Relaxed surfaces of Li2MgNi3O8 (P4332)

Miller indices refer to the conventional cell with roughly a = 8.0 Å. A slab's termination, or an adsorbate's site, needn't be the most stable one. Unless it was free, the lattice is the bulk crystal's, which may come from another functional.

A (100) slab with H added as an adsorbate (1 H, 16 Li, 8 Mg, 24 Ni and 64 O atoms, net moment 1 μB), relaxed in r2SCAN with the first 30 atoms held:
113
Lattice="8.0392 0 0 0 16.0785 0 0 0 22.4225" pbc="T T F"
Li 6.584 10.922 6.514
Li 2.846 14.869 6.497
O 4.988 6.815 6.705
O 4.94 14.837 6.709
O 6.707 12.958 6.827
O 2.845 1.193 6.94
O 1.133 2.834 6.879
O 4.715 3.205 6.888
O 6.687 5.044 6.903
O 1.066 10.971 6.894
O 4.725 11.209 6.941
Ni 2.934 3.044 7.031
O 3.004 4.908 7.019
Ni 4.93 5.077 6.989
Mg 6.942 7.006 6.977
O 2.774 9.336 6.984
O 3.027 13.002 7.016
Ni 4.931 13.072 6.999
Mg 6.949 14.976 6.988
Ni 1.036 1.082 7.118
O 0.96 7.338 7.109
O 7.164 9.124 7.15
Ni 0.985 9.172 7.137
Ni 2.873 11.11 7.058
O 1.012 15.273 7.07
O 7.222 0.987 7.206
Li 3.981 8.006 7.726
Li 7.99 4.026 7.757
Li 4.225 0.137 7.851
Li 0.032 12.171 7.995
O 2.971 3.231 8.825
O 4.793 5.015 8.789
O 4.822 13.066 8.783
O 0.943 0.89 8.93
Mg 5.079 2.986 8.873
Ni 2.94 5.083 8.894
O 1.091 5.254 8.923
O 2.927 11.306 8.881
Ni 2.977 13.143 8.914
Ni 7.12 0.969 9.045
O 2.889 6.948 9.019
Ni 1.01 7.102 8.956
O 7.206 7.204 8.985
O 0.865 8.972 8.961
Ni 7.04 9.053 9.025
Mg 4.957 11.031 8.963
O 1.145 13.293 9.004
O 2.947 15.01 8.968
Ni 1.068 15.114 8.955
O 7.263 15.192 8.999
O 5.288 0.975 9.124
O 5.191 9.013 9.101
O 7.09 2.83 9.17
O 6.986 10.914 9.151
Li 6.005 6.026 9.885
Li 6.044 14.044 9.917
Li 2.032 2.035 10.004
Li 1.992 10.073 10.054
O 2.986 5.162 10.765
O 1.191 7.059 10.832
O 3.059 13.251 10.756
O 1.262 15.103 10.804
O 3.246 0.886 10.925
O 5.173 2.785 10.931
Mg 0.949 5.058 10.948
Ni 3.043 7.022 10.896
O 3.187 8.87 10.933
Ni 5.023 8.985 10.931
O 6.891 9.125 10.904
Ni 3.096 15.11 10.879
Ni 5.092 0.959 10.973
O 6.972 1.069 10.957
Ni 7.006 2.939 11.011
O 4.907 7.132 10.954
O 5.095 10.838 10.972
Ni 6.945 10.996 11.018
O 4.957 15.185 10.989
O 0.811 3.019 11.135
O 6.952 4.784 11.068
O 0.754 11.053 11.14
O 6.976 12.839 11.092
Mg 1.047 13.087 11.067
Li 4.08 3.923 11.952
Li 8.028 7.976 12.135
Li 0.192 15.937 12.077
Li 3.902 12.051 12.158
O 3.191 15.09 12.718
O 3.167 6.973 12.785
Ni 5.041 14.985 12.815
O 5.034 0.788 12.856
Mg 2.929 1.099 12.933
Ni 0.921 3.002 12.921
O 7.055 3.073 12.901
Ni 6.911 4.964 12.895
Ni 5.038 6.887 12.882
O 4.952 8.852 12.865
Mg 2.835 9.043 12.93
Ni 0.86 10.975 12.947
O 6.968 11.116 12.896
Ni 6.913 13.009 12.897
O 0.728 4.862 12.984
O 0.652 12.831 13.045
O 6.856 14.844 12.997
O 2.698 3.115 13.095
O 5.107 5.103 13.127
O 6.822 6.735 13.056
O 2.622 10.998 13.053
O 5.122 13.224 13.051
O 0.92 1.235 13.217
O 0.889 9.234 13.203
H 5.683 9.404 13.198
Li 6.858 1.236 13.43
Li 2.576 5.168 13.412

A (100) slab with H added as an adsorbate (1 H, 16 Li, 8 Mg, 24 Ni and 64 O atoms, net moment 1 μB), relaxed in r2SCAN with the first 30 atoms held:
113
Lattice="8.0392 0 0 0 16.0785 0 0 0 22.4225" pbc="T T F"
Li 6.584 10.922 6.514
Li 2.846 14.869 6.497
O 4.988 6.815 6.705
O 4.94 14.837 6.709
O 6.707 12.958 6.827
O 2.845 1.193 6.94
O 1.133 2.834 6.879
O 4.715 3.205 6.888
O 6.687 5.044 6.903
O 1.066 10.971 6.894
O 4.725 11.209 6.941
Ni 2.934 3.044 7.031
O 3.004 4.908 7.019
Ni 4.93 5.077 6.989
Mg 6.942 7.006 6.977
O 2.774 9.336 6.984
O 3.027 13.002 7.016
Ni 4.931 13.072 6.999
Mg 6.949 14.976 6.988
Ni 1.036 1.082 7.118
O 0.96 7.338 7.109
O 7.164 9.124 7.15
Ni 0.985 9.172 7.137
Ni 2.873 11.11 7.058
O 1.012 15.273 7.07
O 7.222 0.987 7.206
Li 3.981 8.006 7.726
Li 7.99 4.026 7.757
Li 4.225 0.137 7.851
Li 0.032 12.171 7.995
O 2.96 3.23 8.826
O 4.785 5.013 8.79
O 4.824 13.048 8.785
O 0.935 0.889 8.933
Mg 5.06 2.981 8.894
Ni 2.93 5.085 8.895
O 1.083 5.256 8.922
O 0.876 8.97 8.945
O 2.931 11.31 8.896
Ni 2.985 13.134 8.912
Ni 1.06 15.117 8.95
Ni 7.107 0.969 9.045
O 2.881 6.949 9.019
Ni 1.004 7.102 8.954
O 7.202 7.201 8.981
Ni 7.038 9.05 9.027
Mg 4.957 11.005 8.978
O 1.151 13.295 8.971
O 2.956 15.018 9.01
O 7.262 15.186 8.994
O 5.277 0.974 9.119
O 5.203 9.003 9.087
O 7.073 2.823 9.168
O 6.989 10.908 9.164
Li 6.012 6.012 9.892
Li 6.025 14.051 9.925
Li 2.023 2.035 10.014
Li 2.013 10.045 10.027
O 2.961 5.168 10.761
O 1.175 7.075 10.831
O 3.05 13.23 10.766
O 1.238 15.084 10.799
O 3.223 0.858 10.944
O 5.153 2.769 10.941
Ni 3.019 7.027 10.899
O 3.194 8.878 10.945
O 6.914 9.116 10.901
Ni 3.078 15.082 10.87
Ni 5.071 0.928 10.974
O 6.953 1.056 10.953
Ni 6.986 2.935 11.011
O 6.932 4.771 11.045
Mg 0.917 5.069 10.953
O 4.89 7.103 10.965
Ni 5.035 8.962 10.968
O 5.128 10.817 11.005
Ni 6.973 10.987 11.03
Mg 1.015 13.071 10.983
O 4.922 15.16 10.965
O 0.795 3.022 11.133
O 0.791 11.052 11.11
O 6.994 12.842 11.09
Li 4.083 3.933 11.954
Li 0.159 15.986 12.025
Li 4.085 12.025 12.149
Li 7.968 8.021 12.185
Ni 5.01 6.91 12.83
O 3.133 6.969 12.776
O 5.005 8.76 12.812
O 3.134 15.076 12.794
O 5.008 0.768 12.863
Mg 2.926 1.169 12.937
Ni 0.903 3.016 12.918
O 7.043 3.067 12.899
Ni 6.886 4.97 12.901
Ni 0.964 11.039 12.919
O 7.104 11.176 12.902
Ni 7.003 13.046 12.897
Ni 5.102 14.97 12.908
O 0.711 4.868 12.987
O 6.795 6.743 13.035
Mg 2.997 9.056 12.951
O 0.802 12.896 12.988
O 2.686 3.146 13.087
O 5.079 5.115 13.101
O 2.712 11.049 13.088
O 5.225 13.198 13.149
H 2.615 14.317 13.117
O 6.908 14.877 13.057
O 0.925 1.237 13.205
O 1.003 9.295 13.153
Li 6.843 1.23 13.427
Li 2.566 5.168 13.407

A (100) slab with H added as an adsorbate (1 H, 16 Li, 8 Mg, 24 Ni and 64 O atoms, net moment 1 μB), relaxed in r2SCAN with the first 30 atoms held:
113
Lattice="8.0392 0 0 0 16.0785 0 0 0 22.4225" pbc="T T F"
Li 6.584 10.922 6.514
Li 2.846 14.869 6.497
O 4.988 6.815 6.705
O 4.94 14.837 6.709
O 6.707 12.958 6.827
O 2.845 1.193 6.94
O 1.133 2.834 6.879
O 4.715 3.205 6.888
O 6.687 5.044 6.903
O 1.066 10.971 6.894
O 4.725 11.209 6.941
Ni 2.934 3.044 7.031
O 3.004 4.908 7.019
Ni 4.93 5.077 6.989
Mg 6.942 7.006 6.977
O 2.774 9.336 6.984
O 3.027 13.002 7.016
Ni 4.931 13.072 6.999
Mg 6.949 14.976 6.988
Ni 1.036 1.082 7.118
O 0.96 7.338 7.109
O 7.164 9.124 7.15
Ni 0.985 9.172 7.137
Ni 2.873 11.11 7.058
O 1.012 15.273 7.07
O 7.222 0.987 7.206
Li 3.981 8.006 7.726
Li 7.99 4.026 7.757
Li 4.225 0.137 7.851
Li 0.032 12.171 7.995
O 2.968 3.23 8.824
O 4.788 5.013 8.787
O 4.825 13.053 8.784
O 0.945 0.887 8.929
Mg 5.076 2.984 8.881
Ni 2.937 5.081 8.892
O 1.088 5.254 8.919
O 0.878 8.974 8.927
O 2.926 11.295 8.851
Ni 2.982 13.141 8.912
Ni 7.118 0.971 9.044
O 2.882 6.947 9.012
Ni 1.008 7.095 8.95
O 7.202 7.204 8.983
Ni 7.029 9.054 9.031
Mg 4.961 11.014 8.99
O 1.151 13.289 8.992
O 2.951 14.999 8.966
Ni 1.07 15.113 8.954
O 7.265 15.188 8.999
O 5.289 0.978 9.115
O 5.196 9.014 9.083
O 7.089 2.829 9.164
O 6.986 10.911 9.174
Li 6.002 6.019 9.893
Li 6.045 14.043 9.93
Li 2.029 2.035 10.011
Li 1.999 10.06 10.039
O 2.976 5.163 10.759
O 1.175 7.06 10.813
O 3.066 13.234 10.753
O 1.264 15.095 10.802
O 3.244 0.876 10.921
O 5.169 2.786 10.928
Ni 3.024 7.021 10.895
O 4.879 7.112 10.943
O 3.168 8.876 10.948
O 6.889 9.115 10.899
Ni 3.104 15.103 10.884
Ni 5.089 0.956 10.968
O 6.97 1.07 10.951
Ni 7.002 2.945 11.007
O 6.949 4.786 11.05
Mg 0.937 5.057 10.952
Ni 5.01 8.966 10.972
O 5.097 10.827 11.012
Ni 6.95 10.986 11.047
Mg 1.046 13.082 11.032
O 4.957 15.185 10.974
O 0.808 3.022 11.131
O 6.993 12.833 11.097
O 0.765 11.026 11.157
Li 4.094 3.916 11.969
Li 7.977 7.949 12.028
Li 0.19 15.954 12.058
Li 3.96 12.04 12.199
O 3.198 15.087 12.72
O 5.03 0.802 12.849
O 3.128 6.955 12.774
O 4.972 8.771 12.816
Ni 5.05 15.003 12.838
Mg 2.924 1.102 12.929
Ni 0.915 3.01 12.917
O 7.051 3.082 12.893
Ni 6.901 4.986 12.892
Ni 5.011 6.919 12.851
O 7.033 11.166 12.928
Ni 6.943 13.05 12.898
O 0.728 4.872 12.985
O 6.815 6.763 13.037
Mg 2.944 9.027 12.951
Ni 0.877 11.054 12.975
O 0.726 12.856 13.02
O 6.875 14.873 13.015
O 2.695 3.116 13.088
O 5.105 5.118 13.11
O 2.622 10.995 13.119
O 5.164 13.232 13.081
O 0.915 1.24 13.21
O 0.913 9.147 13.251
Li 6.86 1.239 13.419
Li 2.576 5.149 13.4
H 0.358 8.955 14.015

A (100) slab with H added as an adsorbate (1 H, 16 Li, 8 Mg, 24 Ni and 64 O atoms, net moment 1 μB), relaxed in r2SCAN with the first 30 atoms held:
113
Lattice="8.0392 0 0 0 16.0785 0 0 0 22.4225" pbc="T T F"
Li 6.584 10.922 6.514
Li 2.846 14.869 6.497
O 4.988 6.815 6.705
O 4.94 14.837 6.709
O 6.707 12.958 6.827
O 2.845 1.193 6.94
O 1.133 2.834 6.879
O 4.715 3.205 6.888
O 6.687 5.044 6.903
O 1.066 10.971 6.894
O 4.725 11.209 6.941
Ni 2.934 3.044 7.031
O 3.004 4.908 7.019
Ni 4.93 5.077 6.989
Mg 6.942 7.006 6.977
O 2.774 9.336 6.984
O 3.027 13.002 7.016
Ni 4.931 13.072 6.999
Mg 6.949 14.976 6.988
Ni 1.036 1.082 7.118
O 0.96 7.338 7.109
O 7.164 9.124 7.15
Ni 0.985 9.172 7.137
Ni 2.873 11.11 7.058
O 1.012 15.273 7.07
O 7.222 0.987 7.206
Li 3.981 8.006 7.726
Li 7.99 4.026 7.757
Li 4.225 0.137 7.851
Li 0.032 12.171 7.995
O 2.965 3.233 8.825
O 4.786 5.016 8.789
O 2.929 11.291 8.848
O 4.824 13.049 8.784
O 0.945 0.889 8.926
Mg 5.073 2.983 8.885
Ni 2.933 5.086 8.896
O 1.085 5.259 8.929
O 0.881 8.973 8.923
Ni 2.978 13.14 8.912
Ni 7.116 0.971 9.045
O 2.879 6.953 9.017
Ni 1.007 7.098 8.957
O 7.203 7.2 8.981
Ni 7.036 9.049 9.028
Mg 4.97 11.005 8.972
O 1.148 13.291 9
O 2.948 14.997 8.963
Ni 1.068 15.114 8.955
O 7.264 15.189 8.998
O 5.287 0.977 9.115
O 5.205 9.004 9.082
O 7.085 2.828 9.166
O 6.996 10.907 9.153
Li 6.006 6.019 9.899
Li 6.045 14.05 9.925
Li 2.024 2.037 10.016
Li 1.994 10.053 10.031
O 3.058 13.235 10.749
O 2.966 5.176 10.762
O 1.172 7.083 10.825
O 1.259 15.105 10.804
O 3.241 0.873 10.922
O 5.164 2.78 10.932
Ni 3.019 7.032 10.9
O 6.915 9.113 10.893
Ni 3.101 15.105 10.884
Ni 5.086 0.947 10.97
O 6.967 1.064 10.953
Ni 6.997 2.941 11.01
Mg 0.923 5.072 10.964
O 4.881 7.112 10.953
O 3.184 8.894 10.954
Ni 5.027 8.963 10.97
O 5.127 10.819 10.987
Ni 6.978 10.986 11.016
O 4.949 15.177 10.965
O 0.803 3.027 11.134
O 6.939 4.781 11.05
O 0.8 11.067 11.127
O 6.992 12.837 11.095
Mg 1.038 13.102 11.061
Li 4.084 3.913 11.966
Li 4.065 12.075 11.992
Li 0.176 15.937 12.077
Li 7.974 8.048 12.233
O 3.182 15.082 12.72
Ni 5.005 6.913 12.845
O 3.124 6.962 12.775
O 4.984 8.769 12.814
O 5.025 0.787 12.851
Mg 2.917 1.097 12.93
Ni 0.907 3.006 12.918
O 7.044 3.076 12.895
Ni 6.889 4.976 12.898
O 7.054 11.119 12.887
Ni 6.922 13.023 12.904
Ni 5.033 14.985 12.852
O 0.718 4.866 12.991
O 6.796 6.746 13.046
Mg 2.962 9.032 12.961
Ni 0.863 11.022 12.974
O 6.852 14.838 13.039
O 2.687 3.111 13.086
O 5.084 5.113 13.104
O 0.696 12.851 13.063
O 5.134 13.194 13.087
O 0.907 1.236 13.212
O 0.995 9.293 13.236
O 2.761 11.082 13.154
Li 6.844 1.245 13.424
Li 2.57 5.15 13.412
H 2.944 11.671 13.896

A (100) slab (16 Li, 8 Mg, 24 Ni and 64 O atoms), relaxed in r2SCAN with the first 30 atoms held:
112
Lattice="8.0392 0 0 0 16.0785 0 0 0 22.4225" pbc="T T F"
Li 6.584 10.922 6.514
Li 2.846 14.869 6.497
O 4.988 6.815 6.705
O 4.94 14.837 6.709
O 6.707 12.958 6.827
O 2.845 1.193 6.94
O 1.133 2.834 6.879
O 4.715 3.205 6.888
O 6.687 5.044 6.903
O 1.066 10.971 6.894
O 4.725 11.209 6.941
Ni 2.934 3.044 7.031
O 3.004 4.908 7.019
Ni 4.93 5.077 6.989
Mg 6.942 7.006 6.977
O 2.774 9.336 6.984
O 3.027 13.002 7.016
Ni 4.931 13.072 6.999
Mg 6.949 14.976 6.988
Ni 1.036 1.082 7.118
O 0.96 7.338 7.109
O 7.164 9.124 7.15
Ni 0.985 9.172 7.137
Ni 2.873 11.11 7.058
O 1.012 15.273 7.07
O 7.222 0.987 7.206
Li 3.981 8.006 7.726
Li 7.99 4.026 7.757
Li 4.225 0.137 7.851
Li 0.032 12.171 7.995
O 2.973 3.231 8.819
O 4.792 5.019 8.778
O 4.827 13.056 8.784
O 0.949 0.888 8.915
Mg 5.085 2.988 8.856
Ni 2.938 5.08 8.886
O 1.085 5.258 8.92
O 0.883 8.981 8.931
O 2.928 11.298 8.859
Ni 2.984 13.141 8.911
Ni 1.074 15.112 8.949
Ni 7.123 0.967 9.042
O 2.887 6.948 9.016
Ni 1.01 7.102 8.951
O 7.21 7.211 8.987
Ni 7.04 9.058 9.031
Mg 4.964 11.011 8.976
O 1.153 13.291 9.001
O 2.956 15.004 8.963
O 7.268 15.189 8.999
O 5.293 0.971 9.121
O 5.205 9.004 9.098
O 7.094 2.825 9.169
O 6.988 10.917 9.157
Li 6.021 6.011 9.853
Li 6.051 14.037 9.924
Li 2.033 2.039 9.994
Li 2.002 10.065 10.065
O 3.073 13.252 10.749
O 2.969 5.16 10.76
O 1.186 7.073 10.82
O 1.273 15.106 10.797
O 3.248 0.888 10.919
O 5.173 2.786 10.916
Mg 0.945 5.066 10.942
Ni 3.021 7.019 10.886
O 3.191 8.866 10.932
O 6.907 9.129 10.902
Ni 3.103 15.11 10.876
Ni 5.093 0.965 10.969
O 6.976 1.073 10.955
Ni 7.004 2.936 11.007
O 4.902 7.096 10.986
Ni 5.029 8.975 10.966
O 5.104 10.819 10.998
Ni 6.957 10.996 11.032
O 4.968 15.189 11.003
O 0.808 3.021 11.134
O 6.949 4.779 11.059
O 0.772 11.058 11.14
O 6.992 12.846 11.098
Mg 1.064 13.09 11.062
Li 4.053 3.907 11.921
Li 0.203 15.942 12.065
Li 8.004 8.069 12.188
Li 3.97 12.049 12.163
O 3.202 15.09 12.712
O 5.031 0.803 12.848
Ni 5.005 6.905 12.78
O 3.145 6.952 12.768
O 4.978 8.738 12.809
Ni 5.057 14.995 12.8
Mg 2.929 1.101 12.929
Ni 0.911 3.005 12.919
O 7.047 3.075 12.902
Ni 6.894 4.968 12.86
O 6.794 6.742 12.933
Mg 2.922 9.069 12.942
Ni 0.91 10.999 12.928
O 7.024 11.168 12.898
Ni 6.954 13.033 12.887
O 0.706 4.868 12.978
O 5.087 5.106 13.023
O 2.667 11.032 13.018
O 0.696 12.872 13.03
O 5.153 13.242 13.039
O 6.865 14.883 12.976
O 2.688 3.119 13.09
O 0.921 1.24 13.207
O 0.967 9.261 13.21
Li 6.867 1.205 13.422
Li 2.562 5.151 13.404
